Cubic LiAg3HfTe4 from first principles

LiAg3HfTe4 was modelled from NaAg3TiTe4 (P-43m; itself a constructed crystal) by replacing Ti by Hf, then replacing Na by Li.

We optimised the atoms and lattice with plane-wave PBEsol in GPAW, keeping the symmetry. For comparison we relaxed it with the hybrid HSE06 (VASP) and the machine-learned potential PET-MAD-S 1.6.

Computing times, on virtual CPUs of a shared Intel Xeon server
Method | k-points | One run
PBEsol (GPAW) | 4×4×4 | 61 s on 2 CPUs
r2SCAN (GPAW) | 4×4×4 | 2.9 min on 2 CPUs
HSE06 (VASP) | 3×3×3 | not given
PET-MAD-S 1.6 | n/a | under 1 s on 1 CPU
One run is the wall time to compute the 9-atom cell from scratch, at fixed geometry with those k-points, plus any analysis of its bands, orbitals and charges, which differs between methods. Semilocal runs correct the energies, forces and stresses of HSE06 (VASP) for a coarse k-mesh, and a single run's time leaves them out.

Spin-orbit coupling is left out of the properties listed below, though the crystal holds Te. The HSE06 k-mesh is coarse, which can put its gap about 0.05 eV off.

data_LiAg3HfTe4
_symmetry_space_group_name_H-M 'P-43m'
_symmetry_Int_Tables_number 215
_cell_length_a 6.386
_cell_length_b 6.386
_cell_length_c 6.386
_cell_angle_alpha 90
_cell_angle_beta 90
_cell_angle_gamma 90
loop_
_atom_site_label
_atom_site_fract_x
_atom_site_fract_y
_atom_site_fract_z
Li1 0 0 0
Hf1 0.5 0.5 0.5
Ag1 0 0.5 0.5
Te1 0.252 0.252 0.252

Li has 4 Te at 2.79 Å.

Band gap (eV): PBEsol gives 1.61, HSE06 gives 2.41
Formation energy (eV/atom): PBEsol gives −0.452, HSE06 gives −0.628, PET-MAD-S 1.6 gives −0.561
Volume per atom (Å³): PBEsol gives 28.94, HSE06 gives 30.79, PET-MAD-S 1.6 gives 30.53
Bulk modulus (GPa): PBEsol gives 33, PET-MAD-S 1.6 gives 30
Harmonic-mean electron mass (m_e): PBEsol gives 0.897, HSE06 gives 0.970
Harmonic-mean hole mass (m_e): PBEsol gives 0.42, HSE06 gives 0.47

In PBEsol the gap is indirect; the valence edge is mainly Te p and Ag d; the conduction edge is mainly Hf d.

At 0 K, PBEsol finds no imaginary vibration at the zone centre.